Relaxed point defects in Mg3WO6 (P21/c)

Each is one defect in a periodic cell, named by the atoms that it adds and removes. Nearby atoms may have rearranged, and its site needn't be the most stable one. Unless it was free, the lattice is the bulk crystal's, which may come from another functional.

One interstitial Au atom (AuMg24O48W8, charge +3), loosely relaxed in r2SCAN:
81
Lattice="-10.1919 0 -0.0027 -5.0625 5.3002 7.5518 5.0625 5.3002 -7.5518" pbc="T T T"
Au -3.95 4.991 -6.965
Mg -1.861 4.713 -5.471
Mg 2.54 5.122 -5.498
O 0.492 5.651 -5.507
O -4.578 5.92 -5.36
O -5.84 3.586 -4.374
O -0.855 3.637 -4.118
O -1.589 6.188 -4.129
O -6.768 6.103 -3.932
Mg -2.581 7.851 -3.87
Mg 2.517 7.926 -3.802
W -5.083 5.168 -3.668
W 0.065 5.416 -3.591
O -3.503 4.243 -3.281
O 1.575 4.337 -3.35
O -4.107 6.723 -3.019
O 0.886 6.952 -3.002
Mg -0.143 2.901 -2.203
Mg -5.102 8.184 -2.19
Mg -7.564 5.549 -2.072
Mg -2.586 5.614 -2.093
O -5.736 4.776 -1.899
O -0.671 4.948 -1.901
O -7.128 2.167 -1.832
Mg -5.208 2.758 -1.756
O -6.868 7.444 -1.691
O -1.804 7.65 -1.738
O -1.916 2.067 -1.58
Mg 0.13 8.364 -1.597
O -8.311 9.335 -0.951
O -8.481 4.387 -0.658
O -9.546 1.963 -0.569
O -3.356 4.405 -0.574
Mg -0.907 0.52 -0.516
O -4.121 7.234 -0.462
O -3.021 9.847 -0.545
O -4.249 1.789 -0.258
O -9.188 7.046 -0.279
W -7.872 2.764 -0.121
W -2.592 8.051 -0.075
Mg -4.966 10.492 -0.056
Mg -5.103 5.234 -0.011
Mg -0.019 5.343 0.002
W -2.674 2.793 0.106
W -7.459 7.69 0.083
O -6.154 3.383 0.318
O -0.578 9.228 0.389
O -7.262 0.775 0.527
O -1.146 3.841 0.636
O -6.797 6.097 0.61
O -5.995 8.827 0.638
O -1.549 6.647 0.691
O -1.745 1.33 0.982
Mg -5.179 2.338 1.718
Mg -10.348 2.459 1.747
O -8.377 3.004 1.698
Mg -10.165 7.697 1.652
Mg -2.491 5.13 1.806
O -4.436 5.727 1.843
O -8.173 8.211 1.837
O -3.071 8.481 1.775
O -3.349 3.116 1.854
O -9.534 5.625 2.016
Mg -7.61 4.897 2.089
Mg -4.932 7.744 2.122
O -6 3.701 2.969
O -10.989 3.537 3.355
O -11.808 6.108 3.391
O -6.735 6.193 3.376
W -5.048 5.221 3.632
W -10.187 5.251 3.737
Mg -12.67 7.92 3.731
Mg -7.686 7.882 3.775
O -8.594 4.207 4.117
O -3.487 4.361 4.104
O -4.258 6.918 4.12
O -9.296 6.778 4.48
Mg -7.701 5.549 5.193
O -5.74 4.88 5.379
Mg -12.608 5.494 5.457
O -10.699 4.846 5.621

One interstitial Au atom (AuMg24O48W8, charge -1), loosely relaxed in r2SCAN:
81
Lattice="-10.1919 0 -0.0027 -5.0625 5.3002 7.5518 5.0625 5.3002 -7.5518" pbc="T T T"
Mg 2.559 5.021 -5.827
Mg -2.635 5.334 -5.843
O -4.648 5.384 -5.584
O 0.654 5.685 -5.588
O -0.761 3.512 -4.407
O -5.949 3.451 -4.189
O -1.67 6.046 -4.153
O -6.779 6.082 -4.203
W -0.015 5.155 -3.888
Mg 2.477 7.869 -3.855
W -5.153 5.156 -3.773
O -3.607 4.16 -3.286
O 1.518 4.208 -3.346
O 0.9 6.732 -3.15
O -4.208 6.681 -3.146
Mg -2.598 5.566 -2.229
O -0.735 4.887 -2.061
Mg -7.752 5.572 -2.141
Mg -5.105 8.211 -2.109
O -5.861 4.894 -1.99
Mg 0.05 8.162 -2.039
Mg -5.166 2.865 -1.937
O -1.827 2.311 -1.775
Mg 0.162 3.056 -1.771
O -7.034 7.573 -1.773
O -1.88 7.587 -1.812
O -7.057 2.295 -1.681
O -8.581 4.304 -0.8
O -3.385 4.367 -0.684
O -4.137 1.83 -0.464
O -4.293 7.267 -0.5
O -9.302 7.208 -0.396
O -8.397 9.77 -0.418
O -3.297 9.763 -0.445
O -9.33 1.834 -0.33
Mg -5.048 5.411 -0.262
Mg -0.302 5.57 -0.285
Mg -5.062 0.067 -0.088
W -2.546 2.778 -0.087
W -2.589 8.023 -0.067
Mg -0.053 0.043 -0.048
W -7.595 8.068 0.002
W -7.712 2.752 0.176
O -2.014 6.324 0.424
O -6.013 3.742 0.453
O -1.017 3.775 0.462
O -1.027 8.967 0.508
O -6.079 9.059 0.474
O -6.546 1.212 0.585
O -6.592 6.53 0.63
O -1.64 1.203 0.653
Au -8.856 4.753 1.457
Mg -5.079 7.695 1.601
Mg -10.353 2.256 1.722
Mg -5.083 2.375 1.656
O -3.205 3.11 1.779
Mg -10.121 7.979 1.766
O -8.207 8.298 1.829
O -3.179 8.285 1.798
O -8.315 2.169 1.925
Mg -6.525 5.006 1.886
Mg -2.424 5.065 1.93
O -10.382 6.079 2.039
O -4.494 5.674 2.113
O -11.014 3.513 3.235
O -5.865 3.59 3.221
O -6.672 6.086 3.571
Mg -7.617 2.622 3.734
O -12.041 5.955 3.696
Mg -7.564 7.888 3.73
W -10.203 5.229 3.772
Mg -12.727 7.848 3.799
W -4.981 5.299 3.985
O -9.211 6.715 4.391
O -8.734 4.099 4.464
O -3.59 4.151 4.463
O -4.184 6.835 4.569
Mg -7.689 5.544 5.447
O -10.814 4.878 5.611
Mg -12.646 5.629 5.628
O -5.775 4.859 5.666

One interstitial Au atom (AuMg24O48W8, atomic moments summing to 0.9 μB), loosely relaxed in r2SCAN:
81
Lattice="-10.1919 0 -0.0027 -5.0625 5.3002 7.5518 5.0625 5.3002 -7.5518" pbc="T T T"
Mg -0.031 5.299 -7.514
Mg -2.459 4.956 -5.59
Mg 2.602 4.994 -5.634
O -4.414 5.661 -5.604
O 0.67 5.662 -5.564
O -5.93 3.665 -4.451
O -0.868 3.684 -4.362
O -1.532 6.299 -4.284
O -6.666 6.249 -4.247
Mg -7.649 2.659 -3.782
W -5.018 5.218 -3.844
W -0.023 5.269 -3.775
Mg -2.567 7.888 -3.697
O 1.594 4.347 -3.378
O -3.403 4.397 -3.424
O -4.231 6.874 -3.174
O 0.929 6.873 -3.168
Mg -7.537 5.761 -2.504
O -5.709 4.884 -2.079
O -0.747 4.974 -2.027
Mg -2.689 5.631 -1.935
Mg 0.081 8.258 -1.897
O -7.015 2.294 -1.794
O -1.857 2.267 -1.79
Mg 0.042 2.882 -1.798
O -6.977 7.604 -1.798
O -1.848 7.573 -1.771
Mg -5.016 8.231 -1.806
Mg -5.102 2.917 -1.612
O -8.907 3.988 -0.693
O -3.397 4.196 -0.679
O -3.485 9.493 -0.618
O -8.509 9.584 -0.636
O -9.208 1.579 -0.502
O -4.022 1.571 -0.499
O -4.057 6.92 -0.52
O -9.456 7.203 -0.327
Mg -0.154 5.353 -0.076
W -7.642 2.544 0.033
W -2.537 2.616 0.005
Au -7.637 5.286 -0.002
W -7.643 8.032 -0.022
W -2.554 7.951 0.012
Mg 0.003 10.578 -0.017
Mg -4.929 5.217 0.103
O -5.824 3.364 0.346
O -1.021 3.631 0.514
O -6.072 8.994 0.51
O -1.066 8.992 0.497
O -6.786 0.983 0.632
O -1.624 1.061 0.623
O -1.703 6.363 0.686
O -6.37 6.587 0.692
Mg -10.177 7.665 1.63
Mg -10.265 2.351 1.838
O -8.302 2.982 1.804
O -3.239 3.006 1.781
Mg -5.146 7.691 1.829
O -8.265 8.29 1.806
O -3.239 8.305 1.797
Mg -5.172 2.325 1.929
Mg -2.405 4.95 1.972
O -4.34 5.608 2.041
O -9.57 5.697 2.081
Mg -7.741 4.832 2.508
O -11.061 3.727 3.169
O -6.021 3.721 3.182
O -11.871 6.203 3.428
O -6.671 6.254 3.368
Mg -2.519 2.704 3.717
W -5.068 5.32 3.792
Mg -7.633 7.929 3.801
W -10.262 5.375 3.853
O -3.547 4.3 4.287
O -8.609 4.352 4.253
O -9.363 6.936 4.446
O -4.226 6.911 4.375
O -10.866 4.922 5.607
O -5.762 4.924 5.575
Mg -12.821 5.625 5.609
Mg -7.698 5.579 5.675

One interstitial Au atom (AuMg24O48W8, charge +2, atomic moments summing to 0.9 μB), loosely relaxed in r2SCAN:
81
Lattice="-10.1919 0 -0.0027 -5.0625 5.3002 7.5518 5.0625 5.3002 -7.5518" pbc="T T T"
Au -3.912 5.018 -6.815
Mg -1.72 4.851 -5.591
Mg 2.569 5.055 -5.506
O 0.548 5.662 -5.457
O -4.554 5.978 -5.224
O -5.875 3.597 -4.345
O -0.834 3.605 -4.249
O -1.642 6.103 -4.047
O -6.832 6.038 -3.908
Mg -2.595 7.824 -3.848
Mg 2.537 7.879 -3.833
W -5.115 5.216 -3.6
W 0.057 5.353 -3.598
O 1.524 4.239 -3.259
O -3.61 4.152 -3.134
O 0.888 6.883 -2.984
O -4.157 6.727 -2.915
Mg -2.574 5.585 -2.062
Mg -5.087 2.816 -1.998
Mg 0.028 2.895 -2.027
Mg -7.628 5.495 -2.027
O -0.678 4.882 -1.9
Mg -4.943 8.271 -1.942
O -7.046 2.216 -1.806
O -5.78 4.829 -1.841
O -6.864 7.503 -1.76
O -1.878 7.574 -1.749
Mg 0.064 8.326 -1.662
O -1.813 2.032 -1.567
O -8.382 9.432 -0.957
O -3.303 9.733 -0.671
O -8.514 4.263 -0.62
Mg -0.853 0.451 -0.507
O -3.301 4.454 -0.478
O -9.366 1.715 -0.368
O -4.235 1.901 -0.393
O -9.22 7.085 -0.315
O -4.179 7.196 -0.325
W -7.504 7.825 -0.062
W -7.62 2.709 -0.023
Mg -10.187 5.332 -0.005
Mg -5.068 5.353 -0.017
W -2.547 8.06 -0.039
W -2.625 2.791 0.075
O -6.129 3.679 0.436
O -0.968 9.106 0.364
O -1.049 3.753 0.532
O -6.048 8.947 0.51
O -6.654 1.134 0.641
O -6.804 6.291 0.623
O -1.584 6.55 0.675
O -1.761 1.264 0.959
Mg -5.168 2.333 1.643
Mg -10.26 2.435 1.657
O -8.32 3.002 1.747
Mg -10.235 7.693 1.661
O -3.306 3.082 1.829
Mg -2.516 5.106 1.778
O -8.274 8.4 1.771
O -3.134 8.436 1.818
O -4.453 5.731 1.918
Mg -4.995 7.736 1.879
Mg -7.588 4.923 1.988
O -9.523 5.643 1.983
O -5.981 3.634 3.024
O -11.026 3.556 3.184
O -11.84 6.115 3.36
O -6.737 6.172 3.352
W -10.227 5.192 3.692
W -5.074 5.185 3.658
Mg -7.655 7.919 3.695
Mg -2.517 7.904 3.722
O -3.533 4.261 4.096
O -8.67 4.157 4.159
O -9.252 6.735 4.391
O -4.199 6.779 4.36
Mg -7.74 5.553 5.181
Mg -12.75 5.572 5.334
O -5.832 4.809 5.392
O -10.826 4.883 5.534
Mg -10.108 5.364 7.379

One interstitial Au atom (AuMg24O48W8, charge +4, atomic moments summing to 0.9 μB), loosely relaxed in r2SCAN:
81
Lattice="-10.1919 0 -0.0027 -5.0625 5.3002 7.5518 5.0625 5.3002 -7.5518" pbc="T T T"
Au -3.919 5.055 -6.91
Mg -1.797 4.688 -5.477
Mg 2.515 5.118 -5.512
O 0.466 5.637 -5.503
O -4.604 5.97 -5.362
O -5.842 3.608 -4.424
O -0.845 3.615 -4.104
O -1.608 6.155 -4.097
O -6.762 6.107 -3.946
Mg -2.562 7.854 -3.873
W -5.127 5.134 -3.603
W 0.065 5.404 -3.581
O 1.587 4.335 -3.36
O -3.529 4.237 -3.294
O -4.116 6.713 -3.062
O 0.905 6.931 -2.995
Mg -0.147 2.882 -2.209
Mg -5.116 8.196 -2.236
Mg -7.612 5.583 -2.071
Mg -2.573 5.6 -2.117
O -5.776 4.77 -1.887
O -0.663 4.936 -1.895
O -7.129 2.164 -1.823
Mg -5.202 2.723 -1.702
O -6.882 7.468 -1.697
O -1.793 7.653 -1.736
O -1.914 2.054 -1.57
Mg 0.159 8.38 -1.621
O -8.292 9.396 -0.885
O -8.486 4.403 -0.654
O -9.539 1.959 -0.566
O -3.384 4.375 -0.615
Mg -0.905 0.518 -0.516
O -4.143 7.186 -0.506
O -3.011 9.824 -0.538
O -9.182 7.073 -0.281
O -4.236 1.763 -0.235
W -7.872 2.784 -0.136
W -2.63 8.014 -0.093
Mg -4.956 10.476 -0.061
Mg -5.101 5.222 0.013
Mg -0.023 5.365 -0.003
W -2.67 2.798 0.099
W -7.438 7.691 0.086
O -6.147 3.383 0.306
O -0.507 9.295 0.409
O -7.24 0.794 0.581
O -1.158 3.862 0.619
O -6.798 6.095 0.62
O -5.965 8.81 0.632
O -1.546 6.661 0.688
O -1.732 1.331 0.995
Mg -10.142 7.709 1.619
Mg -5.171 2.33 1.703
Mg -10.361 2.511 1.739
O -8.377 2.997 1.692
O -3.347 3.123 1.847
Mg -2.48 5.128 1.815
O -8.154 8.24 1.828
O -3.079 8.468 1.758
O -4.425 5.717 1.853
O -9.537 5.639 2.016
Mg -7.62 4.896 2.103
Mg -4.929 7.722 2.143
O -6 3.687 2.964
O -11.002 3.553 3.353
O -11.82 6.11 3.397
O -6.731 6.188 3.38
W -5.057 5.207 3.634
Mg -2.553 2.626 3.721
W -10.187 5.271 3.74
Mg -12.673 7.921 3.721
Mg -7.69 7.877 3.765
O -8.603 4.204 4.109
O -3.515 4.32 4.141
O -4.241 6.893 4.132
O -9.298 6.788 4.488
Mg -7.703 5.536 5.2
O -5.751 4.875 5.383
Mg -12.631 5.5 5.41
O -10.706 4.858 5.617

One O vacancy (Mg24O47W8), loosely relaxed in r2SCAN:
79
Lattice="-10.1919 0 -0.0027 -5.0625 5.3002 7.5518 5.0625 5.3002 -7.5518" pbc="T T T"
O 0.678 5.668 -5.601
Mg 2.596 5.026 -5.532
Mg -2.591 5.043 -5.3
O -6.485 6.504 -4.602
O -0.905 3.839 -4.459
O -6.095 3.941 -4.481
O -1.503 6.418 -4.282
W 0.016 5.371 -3.765
Mg -2.535 2.744 -3.681
Mg -7.665 2.754 -3.699
W -5.157 5.486 -3.728
O -3.419 4.573 -3.381
O 1.695 4.586 -3.353
O -4.329 7.121 -3.318
O 0.778 7.098 -3.334
O -5.712 4.785 -1.988
O -0.635 4.926 -2.022
O -6.964 7.507 -1.88
O -7.024 2.207 -1.762
O -1.887 2.241 -1.83
Mg -2.583 5.536 -1.781
O -1.89 7.543 -1.819
Mg 0.017 8.172 -1.764
Mg -5.089 2.869 -1.711
Mg -7.642 5.49 -1.652
Mg -5.082 8.226 -1.655
Mg 0.02 2.889 -1.57
O -8.577 9.409 -0.756
O -3.462 4.087 -0.654
O -3.503 9.365 -0.663
O -4.11 1.53 -0.581
O -8.591 4.057 -0.612
O -9.164 6.84 -0.591
O -4.084 6.819 -0.564
O -9.251 1.537 -0.286
Mg -0.051 10.467 -0.062
W -2.585 2.545 -0.005
W -2.558 7.823 0.02
W -7.673 7.882 -0.04
W -7.625 2.511 0.075
Mg -10.186 5.245 0.058
Mg -5.071 5.195 0.056
Mg -5.112 10.529 0.079
O -5.987 8.7 0.302
O -1.805 0.808 0.388
O -5.981 3.397 0.43
O -0.923 3.426 0.354
O -0.896 8.683 0.392
O -1.796 6.138 0.498
O -6.87 6.164 0.46
O -6.899 0.841 0.623
O -3.189 2.982 1.748
O -8.283 8.387 1.705
O -8.277 3.024 1.826
O -3.215 8.29 1.757
Mg -10.227 2.501 1.914
O -9.51 5.732 1.942
Mg -5.194 7.677 1.896
O -4.406 5.715 1.956
Mg -5.126 2.376 2.076
Mg -2.507 5.042 2.105
Mg -7.599 5.06 2.065
Mg -10.203 7.772 2.091
O -11.099 3.901 3.076
O -6.017 3.872 3.122
O -6.558 6.458 3.182
O -11.723 6.433 3.256
Mg -12.68 2.691 3.79
Mg -7.607 2.746 3.838
W -10.169 5.418 3.776
W -5.081 5.411 3.773
O -3.423 4.506 4.073
O -8.503 4.597 4.17
O -9.422 7.142 4.212
O -4.252 7.013 4.449
O -5.728 4.902 5.516
O -10.829 4.956 5.512
Mg -12.788 5.566 5.632
Mg -7.656 5.533 5.852

One O vacancy (Mg24O47W8, charge +1, atomic moments summing to 0.9 μB), loosely relaxed in r2SCAN:
79
Lattice="-10.1919 0 -0.0027 -5.0625 5.3002 7.5518 5.0625 5.3002 -7.5518" pbc="T T T"
Mg -2.408 4.986 -5.617
O -4.344 5.633 -5.612
O 0.626 5.668 -5.632
Mg 2.469 4.905 -5.526
O -0.964 3.863 -4.452
O -6.096 3.963 -4.547
O -1.531 6.406 -4.415
W -4.904 5.218 -3.79
W -0.024 5.427 -3.789
Mg -7.669 2.729 -3.713
Mg -2.527 2.725 -3.675
O 1.735 4.66 -3.505
O -4.565 7.08 -3.499
O 0.7 7.128 -3.293
O -3.319 4.512 -3.132
O -5.675 4.8 -2.001
O -0.585 4.913 -2.043
O -6.986 2.237 -1.856
O -7.049 7.469 -1.899
O -1.943 7.525 -1.877
Mg -7.56 5.464 -1.799
Mg -5.174 8.144 -1.804
O -1.866 2.216 -1.715
Mg 0.015 2.905 -1.658
Mg -0.056 8.235 -1.683
Mg -5.054 2.844 -1.597
Mg -2.469 5.498 -1.544
O -8.549 4.087 -0.719
O -8.6 9.371 -0.692
O -3.445 9.461 -0.699
O -4.126 6.867 -0.604
O -3.984 1.506 -0.47
O -9.197 1.55 -0.515
O -3.438 4.1 -0.468
O -9.263 6.884 -0.514
W -2.625 7.892 -0.058
W -7.639 2.552 -0.025
Mg -10.135 5.218 0.049
W -7.708 7.821 0.003
Mg -5.084 10.506 0.013
W -2.515 2.554 0.11
Mg -5.096 5.22 0.054
Mg -10.212 10.542 0.079
O -0.955 8.748 0.324
O -6.863 0.83 0.378
O -5.962 3.366 0.374
O -0.862 3.465 0.373
O -6.911 6.134 0.447
O -1.772 6.185 0.426
O -6.043 8.711 0.352
O -1.633 1.014 0.955
O -8.247 3.019 1.72
O -3.232 8.269 1.718
O -8.312 8.279 1.754
Mg -10.162 2.381 1.92
O -3.18 3.017 1.879
O -9.503 5.676 1.943
Mg -10.305 7.653 1.857
Mg -5.124 2.416 2.019
Mg -2.542 5.091 2.034
O -4.456 5.727 1.954
Mg -5.177 7.7 2.003
Mg -7.595 5.028 2.096
O -11.144 3.824 3.095
O -5.998 3.874 3.125
O -11.643 6.472 3.15
O -6.654 6.416 3.243
W -10.199 5.368 3.746
Mg -7.637 2.673 3.777
W -5.103 5.433 3.806
Mg -2.633 2.869 3.895
O -8.559 4.456 4.086
O -3.415 4.66 4.185
O -4.352 7.148 4.269
O -9.328 6.984 4.394
O -10.827 4.89 5.502
O -5.772 4.98 5.536
Mg -7.775 5.628 5.59
Mg -12.738 5.546 5.857

One interstitial K atom (KMg24O48W8, charge +1), loosely relaxed in r2SCAN:
81
Lattice="-10.1919 0 -0.0027 -5.0625 5.3002 7.5518 5.0625 5.3002 -7.5518" pbc="T T T"
O 0.755 5.735 -5.666
O -4.39 5.45 -5.602
Mg -2.427 4.898 -5.514
Mg 2.596 4.987 -5.543
O -0.655 3.831 -4.806
O -5.795 3.493 -4.367
O -6.502 6.203 -4.288
O -1.528 6.261 -4.288
W 0.11 5.393 -3.902
W -5.037 5.209 -3.821
Mg -7.775 2.684 -3.586
O -3.285 4.134 -3.539
O 1.766 4.561 -3.414
O 0.769 7.065 -3.39
Mg -1.549 3.011 -3.333
O -4.096 6.691 -3.13
O -0.699 4.626 -2.272
O -5.648 4.74 -2.056
O -6.987 7.574 -2.102
Mg -2.577 5.469 -2.036
O -1.82 7.489 -1.924
Mg -5.112 8.141 -1.87
O -7.031 2.193 -1.772
Mg 0.102 8.239 -1.835
Mg -7.591 5.464 -1.732
O -1.768 2.171 -1.626
Mg -5.124 2.8 -1.645
Mg 0.144 2.917 -1.379
O -8.604 9.388 -0.875
O -3.371 4.159 -0.663
O -9.131 6.79 -0.696
O -3.387 9.539 -0.746
O -8.553 4.046 -0.561
O -9.152 1.441 -0.469
O -4.091 6.958 -0.515
O -4.056 1.615 -0.381
W -2.538 7.97 -0.275
W -7.599 7.889 -0.243
Mg -5.04 5.196 -0.058
W -2.532 2.587 0.04
O -6.678 6.282 0.006
Mg -10.187 10.441 -0.004
Mg -5.082 10.544 -0.045
W -7.604 2.419 0.09
Mg -10.203 5.327 0.12
O -5.909 8.751 0.054
O -0.881 8.687 0.292
O -5.98 3.389 0.392
O -0.861 3.519 0.4
O -1.827 6.213 0.485
O -6.76 0.818 0.575
O -1.615 1.006 0.725
Mg -4.968 7.735 1.533
O -8.033 8.298 1.509
O -3.009 8.315 1.704
Mg -10.318 2.163 1.769
O -8.362 2.628 1.787
O -3.182 3.098 1.803
K -7.66 5.026 1.773
O -4.655 5.778 1.933
Mg -11.273 7.41 1.87
Mg -5.079 2.434 1.966
Mg -2.758 5.09 1.999
O -9.822 6.102 2.133
O -11.027 3.655 3.064
Mg -8.953 7.72 3.059
O -5.987 3.756 3.218
O -11.99 6.229 3.387
O -6.816 6.46 3.572
Mg -7.637 2.619 3.709
Mg -2.543 2.698 3.701
W -10.338 5.21 3.821
W -5.235 5.392 3.811
O -3.582 4.507 4.068
O -8.752 4.249 4.193
O -4.402 7.074 4.429
O -9.4 6.746 4.636
Mg -7.757 5.687 5.386
O -11.018 4.912 5.518
O -5.816 4.917 5.558
Mg -12.928 5.609 5.552

One interstitial K atom (KMg24O48W8, charge -1), loosely relaxed in r2SCAN:
81
Lattice="-10.1919 0 -0.0027 -5.0625 5.3002 7.5518 5.0625 5.3002 -7.5518" pbc="T T T"
Mg -5.074 5.305 -7.378
Mg -2.481 5.099 -5.654
Mg 2.557 4.968 -5.554
O 0.657 5.636 -5.647
O -4.404 5.793 -5.526
O -0.907 3.722 -4.497
O -6.072 3.804 -4.473
O -6.796 6.256 -4.217
O -1.738 6.2 -4.087
Mg -2.594 2.723 -3.825
Mg 2.527 2.696 -3.789
W -0.043 5.264 -3.809
W -5.188 5.379 -3.763
Mg -2.728 7.979 -3.565
O 1.586 4.368 -3.373
O -3.637 4.345 -3.313
O 0.816 6.883 -3.151
O -4.399 7.026 -3.163
O -1.786 2.38 -1.954
O -0.623 4.878 -1.986
O -5.823 4.985 -1.996
Mg -2.534 5.453 -2.042
Mg -7.766 5.641 -2.047
O -6.959 2.289 -1.86
Mg -4.971 3.001 -1.902
O -7.06 7.582 -1.828
Mg -0.105 8.297 -1.779
Mg 0.168 3.018 -1.681
O -1.953 7.362 -1.707
Mg -5.139 8.167 -1.673
O -3.95 1.465 -0.829
O -3.384 4.157 -0.684
O -3.465 9.348 -0.731
O -8.451 4.281 -0.643
O -8.488 9.599 -0.583
O -9.306 7.035 -0.489
O -9.11 1.725 -0.27
O -4.251 6.935 -0.327
W -2.315 2.632 -0.157
Mg -5.09 10.382 -0.189
W -7.547 2.699 -0.072
Mg -5.129 5.253 -0.012
Mg -0.049 5.348 -0.02
W -7.711 7.936 -0.036
W -2.575 7.787 0.066
O -5.8 3.46 0.191
O -0.716 3.49 0.298
O -6.034 8.791 0.34
O -0.965 8.799 0.413
O -6.602 1.025 0.547
O -1.726 0.981 0.572
O -1.842 6.157 0.64
O -6.878 6.3 0.596
Mg -4.729 1.929 0.794
O -3.156 2.982 1.624
Mg -5.202 7.579 1.723
Mg -10.008 2.504 1.835
O -8.043 3.176 1.843
O -3.256 8.283 1.807
O -8.297 8.404 1.765
O -9.672 5.741 1.891
Mg -7.796 5.2 2.035
Mg -10.173 7.751 1.956
Mg -2.677 4.944 2.075
O -4.611 5.567 2.094
K -5.434 2.852 2.587
O -11.13 3.75 3.01
O -6.728 6.334 3.305
O -11.973 6.222 3.369
Mg -2.552 2.663 3.744
W -10.316 5.36 3.733
W -5.17 5.519 4.023
O -8.728 4.49 4.149
O -9.52 7.07 4.085
O -3.618 4.35 4.176
O -6.327 4.002 4.265
O -4.191 7.039 4.487
O -10.933 4.878 5.503
Mg -12.811 5.602 5.576
Mg -7.639 5.458 5.689
O -5.557 5.393 5.892

One interstitial K atom (KMg24O48W8, atomic moments summing to 0.9 μB), loosely relaxed in r2SCAN:
81
Lattice="-10.1919 0 -0.0027 -5.0625 5.3002 7.5518 5.0625 5.3002 -7.5518" pbc="T T T"
Mg -5.074 5.306 -7.377
Mg -2.479 5.103 -5.651
Mg 2.551 4.976 -5.553
O 0.651 5.635 -5.643
O -4.412 5.789 -5.519
O -0.909 3.722 -4.5
O -6.066 3.808 -4.481
O -6.781 6.262 -4.22
O -1.728 6.199 -4.085
Mg -2.59 2.718 -3.827
Mg 2.528 2.699 -3.788
W -0.042 5.264 -3.811
W -5.19 5.377 -3.762
Mg -2.725 7.979 -3.561
O 1.586 4.376 -3.382
O -3.644 4.345 -3.329
O 0.823 6.884 -3.152
O -4.397 7.018 -3.162
O -0.62 4.881 -1.991
O -5.82 4.99 -2.006
Mg -2.536 5.442 -2.046
Mg -7.775 5.64 -2.041
O -6.961 2.296 -1.859
O -1.793 2.391 -1.947
Mg -4.969 2.989 -1.901
O -7.06 7.586 -1.829
Mg -0.103 8.269 -1.783
Mg 0.167 3.02 -1.683
O -1.964 7.353 -1.699
Mg -5.136 8.166 -1.675
O -3.956 1.464 -0.826
O -3.387 4.154 -0.69
O -3.466 9.34 -0.733
O -8.458 4.277 -0.645
O -8.494 9.586 -0.589
O -9.294 7.025 -0.487
O -9.107 1.728 -0.268
O -4.243 6.937 -0.322
Mg -5.09 10.382 -0.188
W -2.324 2.627 -0.15
W -7.544 2.703 -0.076
Mg -5.126 5.252 -0.008
Mg -0.051 5.343 -0.018
W -7.711 7.933 -0.04
W -2.576 7.786 0.064
O -5.806 3.464 0.202
O -0.725 3.486 0.3
O -6.043 8.79 0.336
O -0.974 8.794 0.397
O -6.602 1.027 0.544
O -1.732 0.976 0.563
O -1.841 6.164 0.646
O -6.878 6.312 0.593
Mg -4.733 1.929 0.799
O -3.154 2.983 1.623
Mg -5.196 7.587 1.728
Mg -10 2.508 1.839
O -8.038 3.171 1.845
O -3.242 8.281 1.798
O -8.294 8.4 1.758
O -9.675 5.732 1.893
Mg -7.794 5.194 2.028
Mg -10.174 7.744 1.952
Mg -2.681 4.949 2.073
O -4.615 5.569 2.105
K -5.431 2.863 2.594
O -11.123 3.757 3.012
O -6.719 6.325 3.309
O -11.971 6.223 3.374
Mg -2.554 2.667 3.743
W -10.32 5.358 3.734
W -5.171 5.522 4.034
O -8.73 4.488 4.149
O -9.515 7.056 4.082
O -3.626 4.363 4.17
O -6.32 3.999 4.297
O -4.2 7.047 4.476
O -10.927 4.884 5.497
Mg -12.808 5.607 5.583
Mg -7.646 5.458 5.695
O -5.545 5.429 5.885

One interstitial H atom (HMg24O48W8, charge +1), loosely relaxed in r2SCAN:
81
Lattice="-10.1919 0 -0.0027 -5.0625 5.3002 7.5518 5.0625 5.3002 -7.5518" pbc="T T T"
Mg -0.051 5.31 -7.527
Mg 2.552 5.017 -5.621
O -4.483 5.716 -5.563
O 0.638 5.694 -5.574
Mg -2.551 5.053 -5.54
O -5.917 3.652 -4.409
O -0.893 3.714 -4.417
O -1.589 6.287 -4.225
O -6.785 6.152 -4.15
Mg -2.55 2.711 -3.756
W -5.139 5.273 -3.8
W -0.024 5.3 -3.781
Mg 2.516 7.924 -3.803
O 1.54 4.298 -3.365
O -3.477 4.47 -3.357
O -4.379 7.022 -3.179
O 0.862 6.871 -3.135
Mg -7.682 5.567 -2.088
O -5.748 4.92 -1.991
O -0.679 4.922 -1.99
Mg 0.069 2.95 -1.865
Mg -2.595 5.592 -1.894
O -7.003 2.233 -1.813
O -1.885 2.297 -1.785
O -7.031 7.534 -1.767
O -1.899 7.585 -1.803
Mg 0.052 8.238 -1.85
Mg -5.1 2.99 -1.654
Mg -5.114 8.236 -1.602
O -8.468 4.278 -0.655
O -3.437 4.258 -0.588
O -8.457 9.587 -0.596
O -3.433 9.552 -0.624
O -4.117 1.68 -0.451
O -9.3 1.782 -0.388
O -4.105 6.966 -0.422
O -9.305 7.086 -0.362
W -7.633 2.663 -0.023
W -2.553 2.652 0.001
Mg -10.161 5.312 -0.029
Mg -5.142 5.317 0.013
W -7.65 7.95 0.01
W -2.539 7.972 -0.011
O -5.991 3.542 0.365
O -5.991 8.841 0.372
O -0.987 8.96 0.44
O -1.005 3.673 0.454
O -6.817 1.038 0.6
O -1.664 1.075 0.618
O -1.643 6.39 0.598
O -6.821 6.341 0.661
Mg -10.164 2.354 1.554
Mg -10.187 7.689 1.651
Mg -5.15 2.372 1.839
O -3.208 3.036 1.798
O -8.264 3.071 1.76
Mg -2.537 5.037 1.806
Mg -5.132 7.674 1.825
O -3.194 8.321 1.789
O -8.273 8.369 1.808
O -9.549 5.694 2.015
O -4.44 5.689 1.986
Mg -7.598 5.029 2.066
O -5.974 3.726 3.135
O -10.881 3.479 3.208
O -11.822 6.055 3.342
O -6.665 6.28 3.399
H -10.297 2.798 3.705
Mg -2.513 7.905 3.744
Mg -7.655 2.662 3.785
W -5.076 5.298 3.778
W -10.107 5.434 3.832
O -3.536 4.287 4.237
O -8.532 4.451 4.158
O -4.181 6.871 4.403
O -9.374 7.003 4.422
O -10.806 4.889 5.537
Mg -12.746 5.543 5.511
O -5.723 4.914 5.582
Mg -7.602 5.579 5.647
Mg -15.222 5.306 7.522
